Relaxed crystal structures

Ti3C2O2 (R-3m), relaxed in r2SCAN:
{"group": "R-3m", "cell": {"a": 3.032, "c": 28.609}, "sites": [["Ti", "3a", 0, 0, 0], ["Ti", "6c", 0, 0, 0.7564], ["C", "6c", 0, 0, 0.3772], ["O", "6c", 0, 0, 0.1207]]}

ScZr3C3O (P4/mmm), relaxed in r2SCAN:
{"group": "P4/mmm", "cell": {"a": 4.666, "c": 4.644}, "sites": [["Zr", "1a", 0, 0, 0], ["Zr", "2e", 0, 0.5, 0.5], ["Sc", "1c", 0.5, 0.5, 0], ["C", "2f", 0, 0.5, 0], ["C", "1b", 0, 0, 0.5], ["O", "1d", 0.5, 0.5, 0.5]]}

LiZr2ON2 (I4/mmm), relaxed in r2SCAN:
{"group": "I4/mmm", "cell": {"a": 3.184, "c": 13.232}, "sites": [["Li", "2a", 0, 0, 0], ["O", "2b", 0, 0, 0.5], ["N", "4e", 0, 0, 0.1658], ["Zr", "4e", 0, 0, 0.342]]}

LiZr4C4O (I4/mmm), relaxed in r2SCAN:
{"group": "I4/mmm", "cell": {"a": 3.293, "c": 23.061}, "sites": [["Li", "2a", 0, 0, 0], ["O", "2b", 0, 0, 0.5], ["C", "4e", 0, 0, 0.0979], ["Zr", "4e", 0, 0, 0.1976], ["C", "4e", 0, 0, 0.3011], ["Zr", "4e", 0, 0, 0.4097]]}

LiZr3C2ON (P4/mmm), relaxed in r2SCAN:
{"group": "P4/mmm", "cell": {"a": 3.25, "c": 9.118}, "sites": [["Li", "1a", 0, 0, 0], ["O", "1c", 0.5, 0.5, 0], ["C", "2g", 0, 0, 0.2499], ["Zr", "2h", 0.5, 0.5, 0.2275], ["Zr", "1b", 0, 0, 0.5], ["N", "1d", 0.5, 0.5, 0.5]]}

ScZr4C4O (I4/m), relaxed in r2SCAN:
{"group": "I4/m", "cell": {"a": 7.401, "c": 4.665}, "sites": [["Sc", "2a", 0, 0, 0], ["O", "2b", 0, 0, 0.5], ["Zr", "8h", 0.1953, 0.3959, 0], ["C", "8h", 0.2987, 0.099, 0]]}

Zr4AlC4O (I4/m), relaxed in r2SCAN:
{"group": "I4/m", "cell": {"a": 7.269, "c": 4.68}, "sites": [["Al", "2a", 0, 0, 0], ["O", "2b", 0, 0, 0.5], ["Zr", "8h", 0.1953, 0.3958, 0], ["C", "8h", 0.2902, 0.096, 0]]}

MgZr4C4O (I4/m), relaxed in r2SCAN:
{"group": "I4/m", "cell": {"a": 7.396, "c": 4.658}, "sites": [["Mg", "2a", 0, 0, 0], ["O", "2b", 0, 0, 0.5], ["Zr", "8h", 0.1965, 0.3955, 0], ["C", "8h", 0.3053, 0.1039, 0]]}

YZr4C4O (I4/m), relaxed in r2SCAN:
{"group": "I4/m", "cell": {"a": 7.553, "c": 4.694}, "sites": [["Y", "2a", 0, 0, 0], ["O", "2b", 0, 0, 0.5], ["Zr", "8h", 0.1917, 0.3954, 0], ["C", "8h", 0.307, 0.1018, 0]]}

ZrSiO (P4/nmm), relaxed in PBEsol:
{"group": "P4/nmm", "origin": 2, "cell": {"a": 3.278, "c": 7.257}, "sites": [["Si", "2a", 0.75, 0.25, 0], ["Zr", "2c", 0.25, 0.25, 0.3102], ["O", "2c", 0.25, 0.25, 0.6112]]}

ScZr4C4O (I4/mmm), relaxed in r2SCAN:
{"group": "I4/mmm", "cell": {"a": 3.304, "c": 23.394}, "sites": [["Sc", "2a", 0, 0, 0], ["O", "2b", 0, 0, 0.5], ["C", "4e", 0, 0, 0.0962], ["Zr", "4e", 0, 0, 0.2004], ["C", "4e", 0, 0, 0.3013], ["Zr", "4e", 0, 0, 0.3988]]}

ScZr4C4O (R3m), relaxed in r2SCAN:
{"group": "R3m", "cell": {"a": 3.315, "c": 40.472}, "sites": [["Sc", "3a", 0, 0, 0], ["O", "3a", 0, 0, 0.7038], ["Zr", "3a", 0, 0, 0.4042], ["C", "3a", 0, 0, 0.1002], ["Zr", "3a", 0, 0, 0.8033], ["C", "3a", 0, 0, 0.5022], ["Zr", "3a", 0, 0, 0.2027], ["C", "3a", 0, 0, 0.9034], ["Zr", "3a", 0, 0, 0.6027], ["C", "3a", 0, 0, 0.3048]]}

ScZr4C3ON (R3m), relaxed in r2SCAN:
{"group": "R3m", "cell": {"a": 3.295, "c": 40.13}, "sites": [["Sc", "3a", 0, 0, 0], ["O", "3a", 0, 0, 0.6995], ["Zr", "3a", 0, 0, 0.403], ["C", "3a", 0, 0, 0.0991], ["Zr", "3a", 0, 0, 0.8021], ["C", "3a", 0, 0, 0.502], ["Zr", "3a", 0, 0, 0.2021], ["C", "3a", 0, 0, 0.9042], ["Zr", "3a", 0, 0, 0.6021], ["N", "3a", 0, 0, 0.305]]}
